Relaxed surfaces of Mo3C2 (R-3c)

Miller indices refer to the conventional cell with roughly a = 5.2 Å, c = 15.2 Å. A slab's termination, or an adsorbate's site, needn't be the most stable one. Unless it was free, the lattice is the bulk crystal's, which may come from another functional.

A (01-12) slab with Mo2 beyond the crystal's formula (28 C and 44 Mo atoms), relaxed in r2SCAN:
72
Lattice="5.8789 0 0 0 10.322 0 0 0 28.6262" pbc="T T F"
Mo 1.255 8.66 7.545
Mo 4.194 9.402 7.546
C 2.311 0.112 7.701
C 5.25 7.627 7.703
Mo 0.587 0.864 8.634
Mo 3.522 6.876 8.63
Mo 3.335 1.645 8.777
Mo 0.395 6.097 8.777
C 1.51 2.692 9.056
C 4.447 5.054 9.059
C 4.654 0.002 9.25
C 1.712 7.739 9.252
Mo 5.534 3.438 9.765
Mo 2.593 4.308 9.769
Mo 5.63 8.561 9.796
Mo 2.686 9.501 9.793
Mo 1.761 1.725 11.088
Mo 4.702 6.022 11.088
Mo 4.706 0.874 11.152
Mo 1.769 6.862 11.155
C 5.732 2.61 11.662
C 2.796 5.136 11.672
C 5.702 7.745 11.721
C 2.759 10.314 11.714
Mo 3.951 3.488 12.345
Mo 1.009 4.256 12.333
Mo 3.934 8.659 12.425
Mo 0.997 9.401 12.433
C 5.125 0.011 13.094
C 2.199 2.595 13.063
C 5.152 5.155 13.069
C 2.198 7.722 13.102
Mo 3.208 0.851 13.626
Mo 0.284 1.749 13.623
Mo 3.249 5.989 13.636
Mo 0.288 6.898 13.638
Mo 2.408 3.424 14.989
Mo 5.326 4.333 14.99
Mo 2.412 8.573 15.003
Mo 5.367 9.471 15
C 0.498 2.6 15.524
C 3.45 10.311 15.532
C 3.424 5.167 15.557
C 0.497 7.727 15.563
Mo 1.699 0.921 16.193
Mo 4.641 1.663 16.201
Mo 1.687 6.066 16.293
Mo 4.624 6.834 16.282
C 5.817 0.008 16.912
C 2.873 2.577 16.905
C 5.779 5.186 16.954
C 2.844 7.712 16.964
Mo 0.927 3.46 17.471
Mo 3.873 4.3 17.538
Mo 0.936 8.597 17.538
Mo 3.869 9.448 17.474
Mo 0.011 0.821 18.833
Mo 2.946 1.761 18.83
Mo 0.103 6.014 18.857
Mo 3.042 6.884 18.861
C 0.984 2.583 19.374
C 3.921 10.32 19.377
C 4.128 5.268 19.568
C 1.187 7.63 19.57
Mo 2.301 4.225 19.849
Mo 5.24 8.677 19.849
Mo 5.053 3.446 19.997
Mo 2.109 9.458 19.992
C 3.326 2.695 20.923
C 0.385 10.21 20.925
Mo 4.381 0.92 21.08
Mo 1.441 1.662 21.081

A (01-12) slab with Mo3 beyond the crystal's formula (22 C and 36 Mo atoms), relaxed in r2SCAN:
58
Lattice="5.8789 0 0 0 10.322 0 0 0 24.7733" pbc="T T F"
Mo 1.152 3.544 7.54
Mo 4.072 4.17 7.548
Mo 4.095 9.283 7.564
C 2.255 0.087 7.695
C 5.198 2.43 7.704
C 2.233 5.325 7.669
Mo 1.268 8.593 7.652
C 5.251 7.574 7.754
Mo 3.385 6.865 8.547
Mo 0.481 0.872 8.583
Mo 3.417 1.652 8.558
Mo 0.466 6.036 8.602
C 1.65 2.576 9.23
C 4.534 5.149 9.235
C 4.556 10.288 9.234
Mo 5.606 3.427 9.784
Mo 2.606 4.358 9.785
Mo 5.624 8.584 9.781
Mo 2.595 9.377 9.791
Mo 4.682 0.876 11.127
Mo 1.744 1.702 11.142
Mo 4.705 5.997 11.128
Mo 1.777 6.898 11.065
C 5.703 2.586 11.705
C 2.79 5.174 11.708
C 5.709 7.724 11.676
C 2.783 10.303 11.698
Mo 1.01 9.409 12.321
Mo 1.025 4.259 12.368
Mo 3.937 8.644 12.405
Mo 3.952 3.494 12.452
C 2.179 2.599 13.076
C 5.131 5.178 13.098
C 2.172 7.729 13.065
C 5.137 10.316 13.068
Mo 3.217 0.879 13.631
Mo 0.28 1.704 13.647
Mo 0.256 6.905 13.645
Mo 3.184 6.004 13.708
Mo 2.367 3.525 14.982
Mo 5.217 4.319 14.992
Mo 2.356 8.545 14.988
Mo 5.235 9.475 14.989
C 3.312 0.005 15.543
C 0.405 2.614 15.539
C 0.428 7.754 15.539
Mo 1.545 0.929 16.216
Mo 4.48 1.708 16.19
Mo 1.576 6.037 16.226
Mo 4.496 6.866 16.171
C 5.59 5.329 17.019
C 5.643 0.151 17.069
C 2.707 2.494 17.079
Mo 3.694 4.309 17.121
C 2.729 7.578 17.104
Mo 0.867 3.62 17.209
Mo 0.89 8.732 17.225
Mo 3.81 9.359 17.233

A (01-12) slab with Mo2 beyond the crystal's formula (12 C and 20 Mo atoms), relaxed in r2SCAN:
32
Lattice="5.161 0 0 0 5.8789 0 0 0 26.1388" pbc="T T F"
Mo 0.886 1.133 7.675
Mo 1.695 4.072 7.675
C 2.686 2.191 7.757
C 5.056 5.131 7.757
Mo 3.394 0.308 8.5
Mo 4.348 3.247 8.5
Mo 1.743 2.427 9.841
Mo 0.838 5.366 9.841
C 2.608 0.497 10.416
C 5.133 3.436 10.416
Mo 4.231 1.684 11.127
Mo 3.511 4.623 11.127
C 2.587 2.885 11.851
C 5.155 5.824 11.851
Mo 1.754 0.964 12.387
Mo 0.827 3.903 12.387
Mo 4.334 0.141 13.752
Mo 3.407 3.081 13.752
C 2.574 1.16 14.287
C 0.006 4.099 14.287
Mo 0.93 2.361 15.012
Mo 1.65 5.3 15.012
C 0.028 0.608 15.723
C 2.553 3.548 15.723
Mo 3.418 1.618 16.297
Mo 4.323 4.557 16.297
Mo 0.813 0.797 17.638
Mo 1.767 3.737 17.638
C 2.475 1.853 18.382
C 0.105 4.793 18.382
Mo 4.275 2.912 18.464
Mo 3.466 5.851 18.464

A (01-12) slab (12 C and 18 Mo atoms), relaxed in RPBE:
30
Lattice="5.2018 0 0 0 5.9085 0 0 0 24.8395" pbc="T T F"
Mo 3.599 1.788 7.52
Mo 4.204 4.742 7.52
C 0.144 2.896 7.671
C 2.457 5.85 7.671
Mo 0.916 1.095 8.554
Mo 1.685 4.049 8.554
C 2.608 2.267 9.22
C 5.195 5.221 9.22
Mo 3.457 0.337 9.794
Mo 4.346 3.291 9.794
Mo 1.738 2.409 11.152
Mo 0.863 5.363 11.152
C 2.602 0.483 11.726
C 5.201 3.437 11.726
Mo 4.285 1.661 12.42
Mo 3.518 4.615 12.42
C 2.602 2.84 13.114
C 5.201 5.794 13.114
Mo 1.738 0.914 13.688
Mo 0.863 3.868 13.688
Mo 4.346 0.032 15.046
Mo 3.457 2.986 15.046
C 2.608 1.056 15.619
C 5.195 4.01 15.619
Mo 0.916 2.227 16.286
Mo 1.685 5.182 16.286
C 0.144 0.427 17.169
C 2.457 3.381 17.169
Mo 3.599 1.535 17.32
Mo 4.204 4.489 17.32

A (01-12) slab with H added as an adsorbate (24 C, 1 H and 36 Mo atoms), relaxed in RPBE with the first 32 atoms held:
61
Lattice="5.2018 5.9085 0 -5.2018 5.9085 0 0 0 24.8395" pbc="T T F"
Mo -0.998 4.742 6.27
Mo -1.603 7.696 6.27
Mo 3.599 7.696 6.27
Mo -0.998 10.65 6.27
C 0.144 2.896 6.421
C -2.745 5.85 6.421
C 2.457 5.85 6.421
C 0.144 8.804 6.421
Mo 0.916 1.095 7.304
Mo -3.517 4.049 7.304
Mo 1.685 4.049 7.304
Mo 0.916 7.004 7.304
C -0.007 5.221 7.97
C -2.594 8.175 7.97
C 2.608 8.175 7.97
C -0.007 11.129 7.97
Mo -0.856 3.291 8.544
Mo -1.745 6.245 8.544
Mo 3.457 6.245 8.544
Mo -0.856 9.199 8.544
Mo 1.738 2.409 9.902
Mo -4.339 5.363 9.902
Mo 0.863 5.363 9.902
Mo 1.738 8.317 9.902
C -0.001 3.437 10.476
C -2.6 6.391 10.476
C 2.602 6.391 10.476
C -0.001 9.346 10.476
Mo -0.917 1.661 11.17
Mo -1.684 4.615 11.17
Mo 3.518 4.615 11.17
Mo -0.917 7.57 11.17
C 0.003 5.794 11.862
C -2.599 8.746 11.861
C 2.599 8.747 11.86
C -0.002 11.701 11.862
Mo 0.87 3.867 12.437
Mo -3.47 6.822 12.435
Mo 1.741 6.821 12.439
Mo 0.863 9.776 12.435
Mo -1.743 2.984 13.783
Mo -0.855 5.937 13.792
Mo 4.341 5.945 13.793
Mo -1.748 8.891 13.795
C 0 4.008 14.371
C -2.595 6.946 14.366
C 2.604 6.964 14.372
C -0.015 9.923 14.364
Mo 0.917 2.219 15.018
Mo -3.528 5.176 15.043
Mo 0.905 8.152 15.036
Mo 1.666 5.19 15.068
C 0.149 0.437 15.913
C -2.747 3.375 15.908
C 2.458 3.354 15.878
C 0.104 6.339 15.893
Mo -1.01 4.474 16.064
Mo -1.617 7.436 16.072
Mo 3.595 7.444 16.09
Mo -1.011 10.389 16.086
H 2.866 5.772 16.74

A (01-12) slab with H added as an adsorbate (24 C, 1 H and 36 Mo atoms), relaxed in RPBE with the first 32 atoms held:
61
Lattice="5.2018 5.9085 0 -5.2018 5.9085 0 0 0 24.8395" pbc="T T F"
Mo -0.998 4.742 6.27
Mo -1.603 7.696 6.27
Mo 3.599 7.696 6.27
Mo -0.998 10.65 6.27
C 0.144 2.896 6.421
C -2.745 5.85 6.421
C 2.457 5.85 6.421
C 0.144 8.804 6.421
Mo 0.916 1.095 7.304
Mo -3.517 4.049 7.304
Mo 1.685 4.049 7.304
Mo 0.916 7.004 7.304
C -0.007 5.221 7.97
C -2.594 8.175 7.97
C 2.608 8.175 7.97
C -0.007 11.129 7.97
Mo -0.856 3.291 8.544
Mo -1.745 6.245 8.544
Mo 3.457 6.245 8.544
Mo -0.856 9.199 8.544
Mo 1.738 2.409 9.902
Mo -4.339 5.363 9.902
Mo 0.863 5.363 9.902
Mo 1.738 8.317 9.902
C -0.001 3.437 10.476
C -2.6 6.391 10.476
C 2.602 6.391 10.476
C -0.001 9.346 10.476
Mo -0.917 1.661 11.17
Mo -1.684 4.615 11.17
Mo 3.518 4.615 11.17
Mo -0.917 7.57 11.17
C 0.017 11.698 11.838
C -0.005 5.794 11.863
C -2.597 8.75 11.877
C 2.6 8.753 11.87
Mo 0.865 3.885 12.43
Mo -3.46 6.829 12.431
Mo 1.736 6.833 12.432
Mo 0.858 9.774 12.458
Mo 4.278 5.906 13.713
Mo -1.747 2.959 13.804
Mo -0.85 5.935 13.796
Mo -1.736 8.908 13.812
C -0.005 3.967 14.365
C -2.61 6.934 14.362
C 2.594 6.951 14.359
C 0.012 9.963 14.404
Mo 1.69 5.14 15.05
Mo 0.931 8.141 15.019
Mo 0.872 2.138 15.076
Mo -3.509 5.185 15.136
C -2.71 3.305 15.923
C 2.474 3.363 15.917
C 0.132 6.332 15.906
Mo 3.682 7.346 16.035
Mo -0.995 4.474 16.056
Mo -1.625 7.423 16.055
Mo -0.992 10.454 16.086
C -4.84 6.288 16.517
H -4.529 6.412 17.578

A (01-12) slab with N added as an adsorbate (24 C, 36 Mo and 1 N atoms), relaxed in RPBE with the first 32 atoms held:
61
Lattice="5.2018 5.9085 0 -5.2018 5.9085 0 0 0 24.8395" pbc="T T F"
Mo -0.998 4.742 6.27
Mo -1.603 7.696 6.27
Mo 3.599 7.696 6.27
Mo -0.998 10.65 6.27
C 0.144 2.896 6.421
C -2.745 5.85 6.421
C 2.457 5.85 6.421
C 0.144 8.804 6.421
Mo 0.916 1.095 7.304
Mo -3.517 4.049 7.304
Mo 1.685 4.049 7.304
Mo 0.916 7.004 7.304
C -0.007 5.221 7.97
C -2.594 8.175 7.97
C 2.608 8.175 7.97
C -0.007 11.129 7.97
Mo -0.856 3.291 8.544
Mo -1.745 6.245 8.544
Mo 3.457 6.245 8.544
Mo -0.856 9.199 8.544
Mo 1.738 2.409 9.902
Mo -4.339 5.363 9.902
Mo 0.863 5.363 9.902
Mo 1.738 8.317 9.902
C -0.001 3.437 10.476
C -2.6 6.391 10.476
C 2.602 6.391 10.476
C -0.001 9.346 10.476
Mo -0.917 1.661 11.17
Mo -1.684 4.615 11.17
Mo 3.518 4.615 11.17
Mo -0.917 7.57 11.17
C -0.003 5.793 11.859
C -2.602 8.744 11.857
C 2.598 8.744 11.865
C 0.003 11.694 11.857
Mo 0.873 3.882 12.427
Mo -3.476 6.83 12.432
Mo 1.738 6.823 12.445
Mo 0.851 9.76 12.449
Mo -1.738 2.984 13.784
Mo 4.321 5.932 13.771
Mo -0.841 5.951 13.798
Mo -1.727 8.92 13.767
C 0.007 3.982 14.361
C -2.589 6.978 14.353
C 2.612 6.974 14.377
C 0.005 9.962 14.408
Mo -3.476 5.188 15.047
Mo 1.687 5.16 14.998
Mo 0.943 8.142 15.02
Mo 0.917 2.19 15.078
C -2.706 3.351 15.916
C 2.507 3.408 15.894
C 0.148 6.34 15.894
Mo -0.974 4.495 16.054
Mo 3.624 7.444 16.103
Mo -1.604 7.457 16.057
Mo -0.967 10.416 16.139
C -4.708 6.354 16.381
N 4.76 6.17 17.306

A (01-12) slab with N added as an adsorbate (24 C, 36 Mo and 1 N atoms), relaxed in RPBE with the first 32 atoms held:
61
Lattice="5.2018 5.9085 0 -5.2018 5.9085 0 0 0 24.8395" pbc="T T F"
Mo -0.998 4.742 6.27
Mo -1.603 7.696 6.27
Mo 3.599 7.696 6.27
Mo -0.998 10.65 6.27
C 0.144 2.896 6.421
C -2.745 5.85 6.421
C 2.457 5.85 6.421
C 0.144 8.804 6.421
Mo 0.916 1.095 7.304
Mo -3.517 4.049 7.304
Mo 1.685 4.049 7.304
Mo 0.916 7.004 7.304
C -0.007 5.221 7.97
C -2.594 8.175 7.97
C 2.608 8.175 7.97
C -0.007 11.129 7.97
Mo -0.856 3.291 8.544
Mo -1.745 6.245 8.544
Mo 3.457 6.245 8.544
Mo -0.856 9.199 8.544
Mo 1.738 2.409 9.902
Mo -4.339 5.363 9.902
Mo 0.863 5.363 9.902
Mo 1.738 8.317 9.902
C -0.001 3.437 10.476
C -2.6 6.391 10.476
C 2.602 6.391 10.476
C -0.001 9.346 10.476
Mo -0.917 1.661 11.17
Mo -1.684 4.615 11.17
Mo 3.518 4.615 11.17
Mo -0.917 7.57 11.17
C -0.005 5.794 11.854
C -2.606 8.761 11.856
C 2.597 8.754 11.87
C 0.005 11.699 11.866
Mo 0.851 3.875 12.437
Mo 1.722 6.83 12.442
Mo -3.469 6.853 12.424
Mo 0.824 9.741 12.418
Mo -1.747 2.982 13.812
Mo -0.838 5.972 13.799
Mo 4.381 5.961 13.815
Mo -1.757 8.882 13.776
C -2.619 6.947 14.34
C -0.024 4.049 14.352
C 2.617 6.949 14.352
C -0.004 9.951 14.371
Mo 0.875 2.27 14.986
Mo 0.923 8.168 14.981
Mo 1.651 5.177 15.065
Mo -3.522 5.223 15.254
C -2.727 3.315 15.844
C 0.06 0.46 15.922
C 2.446 3.354 15.897
C 0.181 6.393 15.898
Mo -1.055 4.528 16.146
Mo -1.652 7.344 16.118
Mo 3.543 7.415 16.092
Mo -1.033 10.377 16.066
N -2.443 5.778 16.951

A (01-12) slab (24 C and 36 Mo atoms), relaxed in RPBE with the first 32 atoms held:
60
Lattice="5.2018 5.9085 0 -5.2018 5.9085 0 0 0 24.8395" pbc="T T F"
Mo -0.998 4.742 6.27
Mo -1.603 7.696 6.27
Mo 3.599 7.696 6.27
Mo -0.998 10.65 6.27
C 0.144 2.896 6.421
C -2.745 5.85 6.421
C 2.457 5.85 6.421
C 0.144 8.804 6.421
Mo 0.916 1.095 7.304
Mo -3.517 4.049 7.304
Mo 1.685 4.049 7.304
Mo 0.916 7.004 7.304
C -0.007 5.221 7.97
C -2.594 8.175 7.97
C 2.608 8.175 7.97
C -0.007 11.129 7.97
Mo -0.856 3.291 8.544
Mo -1.745 6.245 8.544
Mo 3.457 6.245 8.544
Mo -0.856 9.199 8.544
Mo 1.738 2.409 9.902
Mo -4.339 5.363 9.902
Mo 0.863 5.363 9.902
Mo 1.738 8.317 9.902
C -0.001 3.437 10.476
C -2.6 6.391 10.476
C 2.602 6.391 10.476
C -0.001 9.346 10.476
Mo -0.917 1.661 11.17
Mo -1.684 4.615 11.17
Mo 3.518 4.615 11.17
Mo -0.917 7.57 11.17
C -0.001 5.793 11.863
C -2.601 8.748 11.863
C 2.601 8.748 11.864
C -0.001 11.702 11.863
Mo 0.864 3.867 12.437
Mo -3.466 6.823 12.436
Mo 1.735 6.823 12.436
Mo 0.864 9.776 12.438
Mo -1.745 2.98 13.796
Mo -0.856 5.934 13.796
Mo 4.346 5.936 13.796
Mo -1.744 8.888 13.795
C -0.007 4.002 14.37
C -2.595 6.956 14.368
C 2.607 6.957 14.368
C -0.008 9.912 14.37
Mo 0.916 2.219 15.037
Mo -3.518 5.174 15.039
Mo 1.684 5.173 15.038
Mo 0.915 8.129 15.036
C 0.144 0.42 15.921
C -2.746 3.374 15.919
C 2.455 3.373 15.919
C 0.145 6.329 15.92
Mo -0.999 4.484 16.07
Mo -1.604 7.435 16.07
Mo 3.597 7.436 16.07
Mo -1 10.391 16.07
